Relaxed structures from a DFT study of CoCp2 adsorbed on hydroxylated wurtzite ZnO(10-10), with 3.0 terminal OH, 3.0 bridging OH and 3.0 H2O per nm²

They can include metastable forms and reference structures, such as a clean host or a free molecule. Learned potentials proposed many of the starting structures, and made any amorphous part.

A slab (C10CoH42O80Zn64, net moment 1 μB), relaxed in r2SCAN+rVV10 with the first 88 atoms held:
197
Lattice="12.9027 0 0 0 10.3924 0 0 0 35" pbc="T T F"
H 1.854 4.167 5.003
H 8.318 4.17 5.008
H 1.847 9.373 5
H 8.319 9.37 5.009
H 6.069 4.037 5.57
H 12.515 4.037 5.569
H 6.075 9.238 5.571
H 12.517 9.236 5.568
O 1.286 4.003 5.761
O 5.088 4.026 5.765
O 7.744 4.007 5.762
O 11.533 4.026 5.764
O 1.282 9.206 5.76
O 5.092 9.226 5.764
O 7.747 9.205 5.763
O 11.533 9.224 5.76
H 4.942 3.122 6.176
H 11.389 3.121 6.174
H 4.946 8.321 6.171
H 11.388 8.32 6.169
H 1.544 2.453 6.562
H 7.999 2.456 6.565
H 1.546 7.647 6.561
H 8.002 7.651 6.565
O 4.84 1.925 7.349
O 11.291 1.925 7.347
Zn 1.596 5.087 7.326
Zn 8.048 5.091 7.327
O 4.841 7.121 7.347
O 11.292 7.121 7.347
Zn 1.595 10.286 7.326
Zn 8.048 10.287 7.33
Zn 4.858 0.016 7.388
Zn 11.307 0.016 7.384
O 1.598 1.899 7.387
O 8.049 1.902 7.389
Zn 4.857 5.213 7.388
Zn 11.308 5.212 7.388
O 1.599 7.095 7.386
O 8.051 7.097 7.39
Zn 3.285 2.573 8.286
Zn 6.37 2.577 8.334
Zn 9.738 2.574 8.288
Zn 12.822 2.575 8.333
O 3.223 4.545 8.29
O 9.675 4.546 8.292
Zn 3.287 7.769 8.285
Zn 6.372 7.772 8.333
Zn 9.739 7.77 8.288
Zn 12.823 7.772 8.332
O 3.223 9.742 8.289
O 9.676 9.742 8.292
O 0.008 4.541 8.365
O 6.46 4.542 8.366
O 0.007 9.737 8.365
O 6.46 9.737 8.367
O 3.217 1.942 10.145
O 9.669 1.943 10.146
O 3.217 7.139 10.144
O 9.669 7.139 10.147
O 0 1.941 10.18
O 6.451 1.942 10.181
Zn 0.002 5.164 10.217
Zn 3.221 5.161 10.169
Zn 6.453 5.164 10.218
Zn 9.673 5.161 10.171
O 0 7.138 10.18
O 6.451 7.138 10.181
Zn 0.001 10.359 10.217
Zn 3.221 10.357 10.169
Zn 6.452 10.36 10.218
Zn 9.673 10.357 10.171
Zn 1.617 2.58 11.08
Zn 4.825 2.575 11.082
Zn 8.068 2.58 11.08
Zn 11.278 2.576 11.082
O 1.624 4.546 11.136
O 4.824 4.545 11.131
O 8.075 4.546 11.136
O 11.277 4.545 11.132
Zn 1.617 7.777 11.079
Zn 4.826 7.771 11.081
Zn 8.068 7.777 11.08
Zn 11.279 7.772 11.082
O 1.623 9.742 11.136
O 4.824 9.74 11.131
O 8.075 9.743 11.136
O 11.276 9.74 11.132
O 1.601 1.965 12.958
O 4.847 1.964 12.965
O 8.047 1.966 12.96
O 11.291 1.962 12.961
Zn 1.607 5.192 12.982
Zn 4.846 5.187 12.978
Zn 8.059 5.192 12.985
Zn 11.287 5.185 12.979
O 1.599 7.161 12.955
O 4.848 7.16 12.965
O 8.047 7.162 12.959
O 11.289 7.157 12.959
Zn 1.61 10.389 12.982
Zn 4.846 10.384 12.977
Zn 8.057 10.389 12.986
Zn 11.287 10.383 12.978
Zn 3.219 2.589 13.869
Zn 6.452 2.589 13.918
Zn 9.668 2.59 13.874
Zn 12.899 2.587 13.903
O 0.001 4.564 13.927
O 3.224 4.562 13.905
O 6.454 4.567 13.945
O 9.669 4.563 13.915
Zn 3.218 7.788 13.862
Zn 6.454 7.785 13.918
Zn 9.667 7.786 13.874
Zn 12.897 7.783 13.9
O 0.002 9.759 13.924
O 3.226 9.761 13.91
O 6.451 9.764 13.947
O 9.67 9.759 13.912
Zn 3.304 0.009 15.743
Zn 9.752 0.008 15.75
O 3.219 1.975 15.732
O 9.665 1.974 15.732
Zn 3.295 5.206 15.735
O 3.208 7.174 15.724
O 9.665 7.17 15.73
Zn 6.382 0.009 15.795
Zn 12.826 0.003 15.77
O 6.447 1.983 15.814
O 12.899 1.975 15.788
Zn 6.388 5.211 15.792
Zn 9.754 5.206 15.753
Zn 12.826 5.2 15.775
O 6.452 7.185 15.814
O 12.893 7.173 15.784
Zn 1.617 2.524 16.738
Zn 11.272 2.65 16.692
Zn 4.816 2.67 16.684
O 1.619 4.534 16.691
O 8.069 4.541 16.719
O 11.286 4.559 16.746
Zn 1.609 7.719 16.734
Zn 4.806 7.844 16.676
Zn 11.27 7.848 16.694
O 1.62 9.733 16.692
O 8.067 9.736 16.713
O 11.286 9.758 16.743
Zn 8.082 2.527 16.761
O 4.827 4.58 16.753
Zn 8.087 7.724 16.771
O 4.827 9.763 16.775
H 1.658 5.082 17.515
H 8.121 5.074 17.55
H 1.65 10.301 17.506
H 8.132 10.279 17.539
H 4.69 0.587 17.898
H 11.209 0.557 17.902
H 4.693 5.745 17.876
H 11.21 5.759 17.907
O 1.902 1.466 18.341
O 4.552 1.484 18.335
O 8.422 1.471 18.345
O 11.076 1.46 18.326
O 4.546 6.645 18.317
O 1.888 6.673 18.34
O 11.074 6.662 18.327
O 8.431 6.684 18.36
H 3.566 1.509 18.506
H 10.094 1.48 18.517
H 3.563 6.667 18.497
H 10.086 6.684 18.508
H 5.885 9.274 18.803
H 1.253 1.605 19.037
H 1.238 6.824 19.031
H 7.897 1.662 19.124
H 7.965 6.977 19.148
H 2.776 9.259 19.307
C 6.144 9.215 19.852
H 6.079 7.037 20.271
H 6.198 0.979 20.432
C 2.891 9.252 20.381
C 6.261 8.039 20.629
C 6.31 10.339 20.728
H 3.083 1.035 20.86
H 2.95 7.083 20.868
C 3.064 0.015 21.212
C 2.981 8.107 21.204
Co 4.72 9.22 21.34
C 6.492 8.436 21.987
C 6.579 9.856 22.036
C 3.215 8.553 22.547
C 3.206 9.976 22.559
H 6.593 7.767 22.828
H 6.729 0.063 22.92
H 3.366 0.215 23.418
H 3.356 7.914 23.405

A slab (C10CoH42O80Zn64, net moment 1 μB), relaxed in r2SCAN+rVV10 with the first 88 atoms held:
197
Lattice="12.9027 0 0 0 10.3924 0 0 0 35" pbc="T T F"
H 1.854 4.167 5.003
H 8.318 4.17 5.008
H 1.847 9.373 5
H 8.319 9.37 5.009
H 6.069 4.037 5.57
H 12.515 4.037 5.569
H 6.075 9.238 5.571
H 12.517 9.236 5.568
O 1.286 4.003 5.761
O 5.088 4.026 5.765
O 7.744 4.007 5.762
O 11.533 4.026 5.764
O 1.282 9.206 5.76
O 5.092 9.226 5.764
O 7.747 9.205 5.763
O 11.533 9.224 5.76
H 4.942 3.122 6.176
H 11.389 3.121 6.174
H 4.946 8.321 6.171
H 11.388 8.32 6.169
H 1.544 2.453 6.562
H 7.999 2.456 6.565
H 1.546 7.647 6.561
H 8.002 7.651 6.565
O 4.84 1.925 7.349
O 11.291 1.925 7.347
Zn 1.596 5.087 7.326
Zn 8.048 5.091 7.327
O 4.841 7.121 7.347
O 11.292 7.121 7.347
Zn 1.595 10.286 7.326
Zn 8.048 10.287 7.33
Zn 4.858 0.016 7.388
Zn 11.307 0.016 7.384
O 1.598 1.899 7.387
O 8.049 1.902 7.389
Zn 4.857 5.213 7.388
Zn 11.308 5.212 7.388
O 1.599 7.095 7.386
O 8.051 7.097 7.39
Zn 3.285 2.573 8.286
Zn 6.37 2.577 8.334
Zn 9.738 2.574 8.288
Zn 12.822 2.575 8.333
O 3.223 4.545 8.29
O 9.675 4.546 8.292
Zn 3.287 7.769 8.285
Zn 6.372 7.772 8.333
Zn 9.739 7.77 8.288
Zn 12.823 7.772 8.332
O 3.223 9.742 8.289
O 9.676 9.742 8.292
O 0.008 4.541 8.365
O 6.46 4.542 8.366
O 0.007 9.737 8.365
O 6.46 9.737 8.367
O 3.217 1.942 10.145
O 9.669 1.943 10.146
O 3.217 7.139 10.144
O 9.669 7.139 10.147
O 0 1.941 10.18
O 6.451 1.942 10.181
Zn 0.002 5.164 10.217
Zn 3.221 5.161 10.169
Zn 6.453 5.164 10.218
Zn 9.673 5.161 10.171
O 0 7.138 10.18
O 6.451 7.138 10.181
Zn 0.001 10.359 10.217
Zn 3.221 10.357 10.169
Zn 6.452 10.36 10.218
Zn 9.673 10.357 10.171
Zn 1.617 2.58 11.08
Zn 4.825 2.575 11.082
Zn 8.068 2.58 11.08
Zn 11.278 2.576 11.082
O 1.624 4.546 11.136
O 4.824 4.545 11.131
O 8.075 4.546 11.136
O 11.277 4.545 11.132
Zn 1.617 7.777 11.079
Zn 4.826 7.771 11.081
Zn 8.068 7.777 11.08
Zn 11.279 7.772 11.082
O 1.623 9.742 11.136
O 4.824 9.74 11.131
O 8.075 9.743 11.136
O 11.276 9.74 11.132
O 1.597 1.965 12.958
O 4.841 1.962 12.962
O 8.05 1.966 12.958
O 11.296 1.962 12.962
Zn 1.607 5.191 12.986
Zn 4.838 5.187 12.977
Zn 8.06 5.194 12.983
Zn 11.295 5.188 12.979
O 1.597 7.16 12.957
O 4.841 7.159 12.961
O 8.05 7.163 12.959
O 11.296 7.16 12.963
Zn 1.606 10.388 12.984
Zn 4.839 10.381 12.978
Zn 8.06 10.389 12.984
Zn 11.293 10.382 12.979
Zn -0.001 2.588 13.912
Zn 3.216 2.59 13.87
Zn 6.448 2.588 13.906
Zn 9.671 2.591 13.867
O 0 4.566 13.942
O 3.222 4.562 13.914
O 6.452 4.565 13.931
O 9.674 4.564 13.909
Zn 0 7.782 13.914
Zn 3.215 7.783 13.872
Zn 6.447 7.785 13.906
Zn 9.67 7.788 13.87
O 0.001 9.76 13.937
O 3.22 9.756 13.908
O 6.453 9.762 13.933
O 9.672 9.76 13.912
Zn 3.295 0.007 15.742
Zn 9.755 0.013 15.746
O 3.21 1.974 15.729
O 9.668 1.979 15.728
Zn 9.756 5.206 15.742
O 3.214 7.165 15.73
O 9.668 7.172 15.731
Zn 6.378 0.01 15.779
Zn 12.835 0.008 15.785
O 6.445 1.983 15.797
O 12.9 1.982 15.801
Zn 3.302 5.199 15.752
Zn 6.376 5.203 15.775
Zn 12.83 5.198 15.793
O 6.442 7.175 15.795
O 12.899 7.172 15.803
Zn 8.074 2.526 16.739
Zn 4.809 2.646 16.689
Zn 11.273 2.654 16.693
O 1.619 4.532 16.706
O 8.068 4.54 16.699
Zn 8.071 7.725 16.736
Zn 4.812 7.853 16.686
Zn 11.273 7.857 16.687
O 1.618 9.727 16.7
O 8.068 9.736 16.703
O 4.83 9.762 16.744
Zn 1.623 2.522 16.761
O 4.838 4.561 16.762
O 11.276 4.567 16.767
Zn 1.624 7.717 16.757
O 11.283 9.766 16.751
H 1.673 5.082 17.53
H 8.115 5.103 17.515
H 1.669 10.277 17.525
H 8.104 10.267 17.535
H 4.721 0.545 17.882
H 11.182 0.563 17.902
H 4.718 5.769 17.901
H 11.182 5.77 17.908
O 4.586 1.445 18.319
O 1.934 1.455 18.341
O 8.382 1.493 18.346
O 11.027 1.463 18.326
O 1.943 6.66 18.344
O 4.587 6.67 18.33
O 8.366 6.665 18.334
O 11.034 6.672 18.331
H 3.603 1.468 18.513
H 10.034 1.479 18.476
H 3.601 6.69 18.521
H 10.051 6.693 18.5
H 6.184 4.103 18.916
H 1.354 1.628 19.087
H 7.882 1.784 19.114
H 1.36 6.826 19.088
H 7.747 6.81 19.054
H 9.636 4.058 19.192
C 6.134 4.05 19.994
C 9.537 4.05 20.267
H 6.066 1.864 20.402
H 6.086 6.212 20.568
H 9.545 1.881 20.769
C 6.081 2.876 20.778
H 9.413 6.229 20.752
C 6.091 5.179 20.88
C 9.491 2.907 21.096
C 9.417 5.209 21.104
Co 7.745 4.028 21.313
C 6.049 3.276 22.151
C 5.99 4.7 22.209
C 9.304 3.356 22.442
C 9.325 4.782 22.451
H 6.036 2.609 23
H 5.957 5.301 23.104
H 9.193 2.72 23.307
H 9.2 5.415 23.316

A slab (C10CoH42O80Zn64, net moment 1 μB), relaxed in r2SCAN+rVV10 with the first 88 atoms held:
197
Lattice="12.9027 0 0 0 10.3924 0 0 0 35" pbc="T T F"
H 1.854 4.167 5.003
H 8.318 4.17 5.008
H 1.847 9.373 5
H 8.319 9.37 5.009
H 6.069 4.037 5.57
H 12.515 4.037 5.569
H 6.075 9.238 5.571
H 12.517 9.236 5.568
O 1.286 4.003 5.761
O 5.088 4.026 5.765
O 7.744 4.007 5.762
O 11.533 4.026 5.764
O 1.282 9.206 5.76
O 5.092 9.226 5.764
O 7.747 9.205 5.763
O 11.533 9.224 5.76
H 4.942 3.122 6.176
H 11.389 3.121 6.174
H 4.946 8.321 6.171
H 11.388 8.32 6.169
H 1.544 2.453 6.562
H 7.999 2.456 6.565
H 1.546 7.647 6.561
H 8.002 7.651 6.565
O 4.84 1.925 7.349
O 11.291 1.925 7.347
Zn 1.596 5.087 7.326
Zn 8.048 5.091 7.327
O 4.841 7.121 7.347
O 11.292 7.121 7.347
Zn 1.595 10.286 7.326
Zn 8.048 10.287 7.33
Zn 4.858 0.016 7.388
Zn 11.307 0.016 7.384
O 1.598 1.899 7.387
O 8.049 1.902 7.389
Zn 4.857 5.213 7.388
Zn 11.308 5.212 7.388
O 1.599 7.095 7.386
O 8.051 7.097 7.39
Zn 3.285 2.573 8.286
Zn 6.37 2.577 8.334
Zn 9.738 2.574 8.288
Zn 12.822 2.575 8.333
O 3.223 4.545 8.29
O 9.675 4.546 8.292
Zn 3.287 7.769 8.285
Zn 6.372 7.772 8.333
Zn 9.739 7.77 8.288
Zn 12.823 7.772 8.332
O 3.223 9.742 8.289
O 9.676 9.742 8.292
O 0.008 4.541 8.365
O 6.46 4.542 8.366
O 0.007 9.737 8.365
O 6.46 9.737 8.367
O 3.217 1.942 10.145
O 9.669 1.943 10.146
O 3.217 7.139 10.144
O 9.669 7.139 10.147
O 0 1.941 10.18
O 6.451 1.942 10.181
Zn 0.002 5.164 10.217
Zn 3.221 5.161 10.169
Zn 6.453 5.164 10.218
Zn 9.673 5.161 10.171
O 0 7.138 10.18
O 6.451 7.138 10.181
Zn 0.001 10.359 10.217
Zn 3.221 10.357 10.169
Zn 6.452 10.36 10.218
Zn 9.673 10.357 10.171
Zn 1.617 2.58 11.08
Zn 4.825 2.575 11.082
Zn 8.068 2.58 11.08
Zn 11.278 2.576 11.082
O 1.624 4.546 11.136
O 4.824 4.545 11.131
O 8.075 4.546 11.136
O 11.277 4.545 11.132
Zn 1.617 7.777 11.079
Zn 4.826 7.771 11.081
Zn 8.068 7.777 11.08
Zn 11.279 7.772 11.082
O 1.623 9.742 11.136
O 4.824 9.74 11.131
O 8.075 9.743 11.136
O 11.276 9.74 11.132
O 1.598 1.966 12.958
O 4.842 1.962 12.962
O 8.047 1.965 12.958
O 11.292 1.961 12.96
Zn 1.608 5.192 12.985
Zn 4.839 5.188 12.976
Zn 8.057 5.192 12.984
Zn 11.294 5.188 12.977
O 1.597 7.161 12.956
O 4.841 7.16 12.961
O 8.047 7.162 12.959
O 11.292 7.159 12.961
Zn 1.606 10.389 12.984
Zn 4.841 10.382 12.979
Zn 8.057 10.388 12.986
Zn 11.29 10.382 12.979
Zn 3.217 2.589 13.871
Zn 6.449 2.584 13.916
Zn 9.667 2.586 13.873
Zn 12.898 2.587 13.909
O 0.002 4.564 13.934
O 3.222 4.562 13.911
O 6.449 4.562 13.93
O 9.675 4.559 13.899
Zn 3.215 7.787 13.869
Zn 6.447 7.785 13.912
Zn 9.668 7.787 13.872
Zn 12.899 7.783 13.909
O 0.001 9.76 13.932
O 3.221 9.759 13.909
O 6.451 9.762 13.938
O 9.672 9.759 13.91
Zn 3.299 0.013 15.744
Zn 9.751 0.007 15.749
O 3.212 1.98 15.732
O 9.663 1.973 15.731
Zn 3.301 5.199 15.746
Zn 9.761 5.201 15.732
O 3.208 7.165 15.726
O 9.665 7.167 15.73
Zn 6.381 0.01 15.789
Zn 12.828 0.006 15.781
O 6.443 1.985 15.809
O 12.891 1.98 15.796
Zn 6.377 5.197 15.775
Zn 12.829 5.198 15.784
O 6.437 7.17 15.8
O 12.892 7.171 15.795
Zn 1.614 2.522 16.75
Zn 4.812 2.649 16.703
Zn 11.263 2.65 16.698
O 1.618 4.533 16.699
O 8.075 4.529 16.675
Zn 1.616 7.721 16.743
Zn 8.07 7.721 16.743
Zn 11.266 7.85 16.692
Zn 4.807 7.858 16.679
O 1.617 9.73 16.693
O 8.067 9.722 16.695
O 11.283 9.759 16.75
Zn 8.076 2.517 16.769
O 4.833 4.568 16.768
O 11.28 4.563 16.755
O 4.828 9.765 16.75
H 1.66 5.082 17.523
H 8.14 5.107 17.481
H 1.662 10.277 17.518
H 8.121 10.277 17.52
H 4.708 0.558 17.911
H 11.192 0.563 17.913
H 4.679 5.774 17.889
H 11.183 5.754 17.896
O 8.393 1.409 18.323
O 1.906 1.462 18.341
O 4.552 1.458 18.334
O 11.04 1.463 18.335
O 8.378 6.636 18.32
O 1.91 6.666 18.341
O 4.54 6.672 18.323
O 11.044 6.653 18.331
H 3.566 1.468 18.511
H 10.053 1.465 18.51
H 3.55 6.697 18.501
H 10.062 6.674 18.511
H 6.312 4.441 18.743
H 1.293 1.613 19.064
H 7.836 1.614 19.08
H 7.761 6.723 19.051
H 1.309 6.84 19.07
C 6.675 3.995 19.657
H 8.854 4.473 19.677
C 8.001 4.013 20.153
H 5.888 7.374 20.216
H 4.791 3.207 20.559
C 5.857 3.354 20.64
C 6.174 6.969 21.176
H 8.377 7.294 21.301
C 8.006 3.349 21.427
Co 6.763 4.982 21.483
C 6.69 2.901 21.703
C 7.469 6.91 21.741
H 4.24 6.101 21.879
H 8.871 3.214 22.058
C 5.292 6.27 22.058
H 6.363 2.386 22.593
C 7.378 6.223 23.001
C 6.024 5.87 23.217
H 8.204 6.013 23.662
H 5.632 5.325 24.061

A slab (C10CoH42O80Zn64, net moment 1 μB), relaxed in r2SCAN+rVV10 with the first 88 atoms held:
197
Lattice="12.9027 0 0 0 10.3924 0 0 0 35" pbc="T T F"
H 1.854 4.167 5.003
H 8.318 4.17 5.008
H 1.847 9.373 5
H 8.319 9.37 5.009
H 6.069 4.037 5.57
H 12.515 4.037 5.569
H 6.075 9.238 5.571
H 12.517 9.236 5.568
O 1.286 4.003 5.761
O 5.088 4.026 5.765
O 7.744 4.007 5.762
O 11.533 4.026 5.764
O 1.282 9.206 5.76
O 5.092 9.226 5.764
O 7.747 9.205 5.763
O 11.533 9.224 5.76
H 4.942 3.122 6.176
H 11.389 3.121 6.174
H 4.946 8.321 6.171
H 11.388 8.32 6.169
H 1.544 2.453 6.562
H 7.999 2.456 6.565
H 1.546 7.647 6.561
H 8.002 7.651 6.565
O 4.84 1.925 7.349
O 11.291 1.925 7.347
Zn 1.596 5.087 7.326
Zn 8.048 5.091 7.327
O 4.841 7.121 7.347
O 11.292 7.121 7.347
Zn 1.595 10.286 7.326
Zn 8.048 10.287 7.33
Zn 4.858 0.016 7.388
Zn 11.307 0.016 7.384
O 1.598 1.899 7.387
O 8.049 1.902 7.389
Zn 4.857 5.213 7.388
Zn 11.308 5.212 7.388
O 1.599 7.095 7.386
O 8.051 7.097 7.39
Zn 3.285 2.573 8.286
Zn 6.37 2.577 8.334
Zn 9.738 2.574 8.288
Zn 12.822 2.575 8.333
O 3.223 4.545 8.29
O 9.675 4.546 8.292
Zn 3.287 7.769 8.285
Zn 6.372 7.772 8.333
Zn 9.739 7.77 8.288
Zn 12.823 7.772 8.332
O 3.223 9.742 8.289
O 9.676 9.742 8.292
O 0.008 4.541 8.365
O 6.46 4.542 8.366
O 0.007 9.737 8.365
O 6.46 9.737 8.367
O 3.217 1.942 10.145
O 9.669 1.943 10.146
O 3.217 7.139 10.144
O 9.669 7.139 10.147
O 0 1.941 10.18
O 6.451 1.942 10.181
Zn 0.002 5.164 10.217
Zn 3.221 5.161 10.169
Zn 6.453 5.164 10.218
Zn 9.673 5.161 10.171
O 0 7.138 10.18
O 6.451 7.138 10.181
Zn 0.001 10.359 10.217
Zn 3.221 10.357 10.169
Zn 6.452 10.36 10.218
Zn 9.673 10.357 10.171
Zn 1.617 2.58 11.08
Zn 4.825 2.575 11.082
Zn 8.068 2.58 11.08
Zn 11.278 2.576 11.082
O 1.624 4.546 11.136
O 4.824 4.545 11.131
O 8.075 4.546 11.136
O 11.277 4.545 11.132
Zn 1.617 7.777 11.079
Zn 4.826 7.771 11.081
Zn 8.068 7.777 11.08
Zn 11.279 7.772 11.082
O 1.623 9.742 11.136
O 4.824 9.74 11.131
O 8.075 9.743 11.136
O 11.276 9.74 11.132
O 1.597 1.965 12.957
O 4.842 1.963 12.962
O 8.048 1.966 12.959
O 11.293 1.963 12.961
Zn 1.607 5.193 12.984
Zn 4.841 5.186 12.979
Zn 8.058 5.192 12.986
Zn 11.291 5.186 12.98
O 1.598 7.163 12.957
O 4.843 7.159 12.962
O 8.047 7.161 12.958
O 11.293 7.158 12.96
Zn 1.608 10.388 12.986
Zn 4.839 10.384 12.977
Zn 8.058 10.389 12.985
Zn 11.295 10.384 12.977
Zn 3.215 2.591 13.87
Zn 6.448 2.59 13.912
Zn 9.668 2.591 13.872
Zn 12.899 2.587 13.91
O 0.002 4.564 13.932
O 3.221 4.563 13.909
O 6.451 4.567 13.938
O 9.672 4.563 13.91
Zn 3.218 7.786 13.871
Zn 6.449 7.78 13.916
Zn 9.668 7.783 13.873
Zn 12.899 7.783 13.909
O 0.002 9.761 13.935
O 3.223 9.759 13.912
O 6.449 9.759 13.931
O 9.675 9.756 13.899
Zn 3.302 0.004 15.748
Zn 9.762 0.005 15.732
O 3.21 1.97 15.727
O 9.666 1.971 15.73
Zn 3.3 5.21 15.745
Zn 9.752 5.204 15.749
O 3.213 7.177 15.732
O 9.664 7.17 15.73
Zn 6.377 0.002 15.776
Zn 12.83 0.002 15.785
O 6.438 1.975 15.8
O 12.894 1.975 15.796
Zn 6.382 5.207 15.789
Zn 12.829 5.203 15.782
O 6.444 7.182 15.809
O 12.892 7.176 15.796
Zn 1.617 2.525 16.745
Zn 8.071 2.526 16.742
Zn 4.808 2.663 16.681
Zn 11.267 2.655 16.692
O 1.618 4.534 16.693
O 8.068 4.527 16.694
O 11.284 4.563 16.749
Zn 1.615 7.718 16.75
Zn 4.812 7.846 16.704
Zn 11.264 7.847 16.698
O 1.62 9.729 16.7
O 8.076 9.726 16.675
O 4.829 4.57 16.752
Zn 8.077 7.714 16.769
O 4.834 9.765 16.771
O 11.281 9.76 16.755
H 1.663 5.082 17.518
H 8.122 5.082 17.519
H 1.662 10.278 17.524
H 8.139 10.302 17.482
H 4.684 0.579 17.891
H 11.182 0.559 17.896
H 4.709 5.757 17.914
H 11.193 5.76 17.913
O 8.377 1.445 18.32
O 1.915 1.471 18.343
O 4.545 1.477 18.326
O 11.043 1.458 18.331
O 8.393 6.603 18.322
O 1.907 6.659 18.341
O 4.553 6.657 18.336
O 11.041 6.66 18.334
H 3.555 1.501 18.504
H 10.062 1.48 18.51
H 3.566 6.667 18.512
H 10.053 6.662 18.509
H 6.327 9.632 18.757
H 7.759 1.536 19.051
H 1.317 1.647 19.074
H 1.294 6.81 19.065
H 7.837 6.809 19.079
C 6.707 9.187 19.666
H 8.877 9.7 19.667
H 5.865 2.152 20.245
C 8.037 9.225 20.15
H 4.844 8.363 20.581
C 5.908 8.528 20.653
C 6.167 1.751 21.201
H 8.365 2.117 21.303
C 8.064 8.556 21.422
Co 6.794 10.168 21.496
C 6.758 8.084 21.707
C 7.468 1.715 21.752
H 4.257 0.848 21.925
H 8.937 8.434 22.044
C 5.307 1.035 22.091
H 6.448 7.56 22.598
C 7.403 1.023 23.011
C 6.058 0.647 23.241
H 8.241 0.827 23.662
H 5.685 0.094 24.089
